Relaxed structures from a DFT study of one CH4 molecule on free-standing pristine hexagonal bilayer SiO2

They can include metastable forms, forms that only their symmetry keeps from distorting, and reference structures, such as a clean host or a free molecule. Many lattices were held, and may come from another functional. Learned potentials proposed many of the starting structures, and made any amorphous part.

A sheet (1 C, 4 H, 56 O and 28 Si atoms), relaxed in r2SCAN+rVV10:
89
Lattice="13.1536 4.5565 0 -10.5229 9.1131 0 0 0 18" pbc="T T F"
O -1.311 2.274 5.191
O 1.32 2.287 5.191
O 3.95 2.274 5.191
O 6.581 2.287 5.192
O -0.007 4.559 5.191
O 5.255 4.559 5.192
O 10.516 4.559 5.191
O -6.572 6.844 5.191
O -3.942 6.831 5.191
O -1.311 6.843 5.191
O 1.319 6.831 5.192
O 3.95 6.843 5.191
O 6.581 6.831 5.192
O 9.211 6.843 5.191
O -7.899 9.116 5.191
O -2.637 9.115 5.191
O 2.624 9.116 5.191
O 7.885 9.116 5.192
O -1.311 11.387 5.191
O 1.32 11.401 5.191
O 3.951 11.387 5.191
Si 2.631 1.521 5.727
Si 0 3.04 5.727
Si 5.262 3.04 5.728
Si -5.261 6.078 5.727
Si 0 6.078 5.727
Si 5.262 6.078 5.727
Si 10.523 6.078 5.727
Si -7.891 7.597 5.727
Si -2.63 7.597 5.727
Si 2.631 7.597 5.727
Si 7.893 7.597 5.727
Si -2.63 10.634 5.727
Si 2.631 10.634 5.727
Si 0.001 12.153 5.727
O 2.632 1.521 7.34
O 0.001 3.041 7.339
O 5.262 3.04 7.34
O -5.261 6.078 7.34
O 0 6.077 7.34
O 5.261 6.078 7.34
O 10.522 6.078 7.339
O -7.891 7.596 7.339
O -2.63 7.596 7.34
O 2.632 7.597 7.34
O 7.893 7.596 7.34
O -2.63 10.634 7.34
O 2.632 10.634 7.34
O 0 12.152 7.339
Si 2.632 1.522 8.953
Si 0 3.041 8.952
Si 5.262 3.041 8.953
Si -5.261 6.078 8.952
Si 0 6.078 8.953
Si 5.262 6.078 8.953
Si 10.523 6.079 8.952
Si -7.891 7.597 8.952
Si -2.63 7.597 8.953
Si 2.632 7.598 8.953
Si 7.893 7.597 8.953
Si -2.63 10.634 8.953
Si 2.631 10.635 8.952
Si 0 12.153 8.952
O -1.297 2.25 9.485
O 3.966 2.248 9.488
O 1.336 2.316 9.486
O 6.597 2.315 9.488
O -0.037 4.56 9.488
O 5.224 4.56 9.488
O 10.481 4.559 9.485
O -3.927 6.804 9.488
O 1.335 6.806 9.487
O 6.596 6.805 9.488
O -6.557 6.87 9.488
O -1.296 6.87 9.488
O 3.966 6.871 9.488
O 9.227 6.871 9.489
O -7.928 9.116 9.487
O -2.669 9.116 9.488
O 2.595 9.117 9.488
O 7.854 9.116 9.488
O -1.295 11.36 9.488
O 1.334 11.427 9.487
O 3.965 11.364 9.487
H -10.32 8.937 11.048
C -0.171 0.172 12.01
H 0.042 1.236 12.122
H 11.904 4.567 12.058
H 2.951 13.288 12.809

A sheet (1 C, 4 H, 56 O and 28 Si atoms), relaxed in r2SCAN+rVV10:
89
Lattice="13.1536 4.5565 0 -10.5229 9.1131 0 0 0 18" pbc="T T F"
O 1.296 2.245 5.468
O -1.335 2.314 5.468
O 3.926 2.314 5.468
O -5.221 4.558 5.469
O 0.041 4.558 5.468
O 5.301 4.558 5.469
O 10.563 4.558 5.468
O -6.597 6.801 5.468
O -1.335 6.801 5.468
O 3.927 6.802 5.469
O 9.188 6.802 5.468
O -3.966 6.871 5.468
O 1.296 6.871 5.469
O 6.558 6.87 5.469
O -7.851 9.115 5.468
O -2.59 9.114 5.468
O 2.671 9.115 5.468
O -3.966 11.358 5.469
O -1.335 11.427 5.468
O 1.296 11.358 5.468
O 3.926 11.428 5.468
Si 2.631 1.52 6.004
Si 0 3.039 6.003
Si 5.262 3.039 6.004
Si -5.261 6.077 6.004
Si 0 6.077 6.004
Si 5.262 6.077 6.004
Si 10.523 6.077 6.004
Si -7.892 7.596 6.004
Si -2.63 7.595 6.004
Si 2.631 7.596 6.004
Si 7.893 7.595 6.004
Si -2.63 10.633 6.004
Si 2.631 10.633 6.004
Si 0.001 12.152 6.004
O 2.631 1.521 7.616
O 0 3.039 7.616
O 5.262 3.039 7.617
O -5.261 6.077 7.617
O 0 6.077 7.617
O 5.262 6.077 7.617
O 10.522 6.078 7.616
O -7.891 7.595 7.616
O -2.63 7.596 7.616
O 2.632 7.595 7.617
O 7.893 7.595 7.617
O -2.631 10.633 7.617
O 2.63 10.633 7.616
O 0 12.151 7.616
Si 2.631 1.521 9.229
Si 0 3.04 9.229
Si 5.262 3.039 9.23
Si -5.261 6.077 9.229
Si 0 6.077 9.229
Si 5.262 6.077 9.23
Si 10.523 6.077 9.229
Si -7.891 7.596 9.229
Si -2.63 7.596 9.229
Si 2.631 7.596 9.23
Si 7.893 7.596 9.23
Si -2.631 10.634 9.23
Si 2.631 10.633 9.229
Si 0 12.152 9.229
O -1.308 2.267 9.763
O 1.324 2.295 9.763
O 3.954 2.267 9.765
O 6.585 2.294 9.765
O -0.016 4.558 9.765
O 5.246 4.558 9.765
O 10.506 4.558 9.762
O -3.937 6.822 9.764
O 1.324 6.822 9.765
O 6.585 6.823 9.765
O -6.568 6.851 9.765
O -1.307 6.851 9.765
O 3.955 6.85 9.765
O 9.216 6.85 9.766
O -7.907 9.115 9.763
O -2.646 9.115 9.765
O 2.615 9.115 9.765
O 7.876 9.115 9.765
O -1.307 11.379 9.765
O 1.324 11.406 9.764
O 3.955 11.378 9.762
H 2.627 13.667 11.076
C 2.634 13.663 12.165
H 0.494 0.897 12.527
H 12.131 4.519 12.532
H 3.175 12.786 12.519

A sheet (1 C, 4 H, 56 O and 28 Si atoms), relaxed in r2SCAN+rVV10:
89
Lattice="13.1536 4.5565 0 -10.5229 9.1131 0 0 0 18" pbc="T T F"
O 3.967 2.26 6.821
O -0.043 4.567 6.821
O -6.547 6.866 6.821
O 9.211 6.862 6.821
O 2.604 9.103 6.821
O -1.305 11.349 6.822
O -1.308 2.255 6.871
O 1.332 2.318 6.879
O 6.594 2.309 6.859
O 5.236 4.558 6.853
O 10.48 4.552 6.879
O -3.921 6.793 6.853
O 1.332 6.804 6.859
O 6.586 6.812 6.853
O -1.294 6.878 6.853
O 3.958 6.854 6.853
O -7.919 9.117 6.872
O -2.68 9.111 6.853
O 7.855 9.112 6.859
O 1.33 11.41 6.871
O 3.971 11.356 6.879
Si 2.647 1.532 7.387
Si 5.26 3.039 7.386
Si -0.008 3.06 7.387
Si -5.26 6.076 7.386
Si -0.003 6.077 7.386
Si 5.26 6.075 7.389
Si 10.502 6.083 7.387
Si -7.87 7.589 7.387
Si -2.632 7.594 7.389
Si 2.632 7.593 7.387
Si 7.889 7.592 7.386
Si -2.632 10.629 7.386
Si 2.633 10.61 7.387
Si -0.016 12.134 7.387
H 13.131 4.556 7.678
C -0.001 0 8.767
O 2.714 1.564 8.998
O 5.247 3.035 9.001
O -0.015 3.133 8.998
O -5.269 6.085 9
O -0.007 6.064 9
O 5.26 6.075 9.001
O 10.442 6.125 8.998
O -7.803 7.557 8.998
O -2.632 7.594 9
O 2.634 7.606 9.001
O 7.898 7.583 9
O 2.626 10.538 8.998
O -2.62 10.632 9.001
O -0.076 12.091 8.999
H 0.511 0.88 9.123
H 3.148 12.793 9.121
H 12.146 4.554 9.154
Si 2.648 1.531 10.609
Si 5.259 3.04 10.615
Si -0.01 3.06 10.609
Si -5.26 6.075 10.614
Si -0.004 6.077 10.614
Si 5.259 6.075 10.613
Si 10.501 6.085 10.61
Si -7.869 7.589 10.609
Si -2.633 7.594 10.612
Si 2.631 7.594 10.615
Si 7.888 7.592 10.614
Si -2.633 10.629 10.614
Si 2.631 10.61 10.61
Si -0.017 12.132 10.61
O -1.309 2.256 11.123
O 1.325 2.306 11.111
O 6.59 2.305 11.142
O 5.24 4.558 11.149
O 10.489 4.552 11.112
O -3.925 6.797 11.149
O 1.328 6.81 11.143
O 6.583 6.817 11.149
O -1.297 6.872 11.148
O 3.955 6.85 11.149
O -7.917 9.117 11.122
O -2.676 9.111 11.148
O 7.86 9.112 11.142
O 1.33 11.411 11.123
O 3.965 11.367 11.112
O 3.963 2.264 11.179
O -0.037 4.567 11.178
O -6.551 6.86 11.178
O 9.208 6.857 11.178
O 2.609 9.104 11.179
O -1.308 11.354 11.178

A sheet (1 C, 4 H, 56 O and 28 Si atoms), relaxed in r2SCAN+rVV10:
89
Lattice="13.1536 4.5565 0 -10.5229 9.1131 0 0 0 18" pbc="T T F"
H -0.523 0.88 5.443
H -9.493 9.119 5.443
H 2.127 12.768 5.444
C 2.632 13.665 5.804
H 2.632 13.665 6.892
O -1.333 2.31 8.262
O 1.299 2.252 8.261
O 3.929 2.307 8.259
O -5.23 4.557 8.26
O 0.031 4.558 8.259
O 5.292 4.558 8.259
O 10.553 4.558 8.261
O -6.593 6.808 8.26
O -1.331 6.81 8.26
O 3.93 6.809 8.26
O 9.191 6.808 8.259
O -3.962 6.863 8.26
O 1.299 6.864 8.26
O 6.56 6.863 8.26
O -7.858 9.114 8.261
O -2.601 9.115 8.26
O 2.662 9.114 8.259
O -3.963 11.366 8.26
O -1.333 11.42 8.259
O 1.297 11.363 8.262
O 3.93 11.419 8.261
Si 2.63 1.52 8.795
Si -0.001 3.04 8.796
Si 5.26 3.039 8.795
Si -5.262 6.076 8.795
Si 0 6.077 8.795
Si 5.261 6.077 8.795
Si 10.522 6.077 8.796
Si -7.892 7.595 8.796
Si -2.631 7.596 8.795
Si 2.63 7.596 8.795
Si 7.892 7.595 8.795
Si -2.632 10.634 8.795
Si 2.63 10.633 8.796
Si -0.001 12.152 8.796
O 2.63 1.52 10.408
O -0.001 3.04 10.408
O 5.26 3.039 10.408
O -5.262 6.076 10.408
O 0 6.076 10.408
O 5.261 6.076 10.408
O 10.522 6.077 10.408
O -7.892 7.595 10.408
O -2.631 7.596 10.408
O 2.63 7.596 10.408
O 7.892 7.595 10.408
O -2.631 10.633 10.408
O 2.63 10.632 10.408
O -0.002 12.152 10.409
Si 2.63 1.52 12.021
Si 0 3.039 12.021
Si 5.26 3.039 12.021
Si -5.262 6.077 12.021
Si 0 6.077 12.021
Si 5.261 6.076 12.02
Si 10.523 6.077 12.021
Si -7.893 7.595 12.021
Si -2.631 7.596 12.021
Si 2.63 7.596 12.021
Si 7.892 7.595 12.021
Si -2.631 10.633 12.021
Si 2.63 10.633 12.021
Si -0.001 12.153 12.021
O -1.293 2.24 12.556
O 3.968 2.239 12.556
O 1.338 2.319 12.556
O 6.599 2.319 12.556
O -0.046 4.558 12.557
O 5.215 4.557 12.556
O 10.477 4.558 12.556
O -3.924 6.797 12.556
O 1.338 6.797 12.556
O 6.599 6.796 12.555
O -6.555 6.875 12.556
O -1.293 6.875 12.556
O 3.969 6.876 12.555
O 9.23 6.876 12.556
O -7.939 9.114 12.556
O -2.677 9.115 12.556
O 2.584 9.114 12.556
O 7.846 9.114 12.556
O -1.294 11.354 12.557
O 1.337 11.432 12.556
O 3.968 11.353 12.556
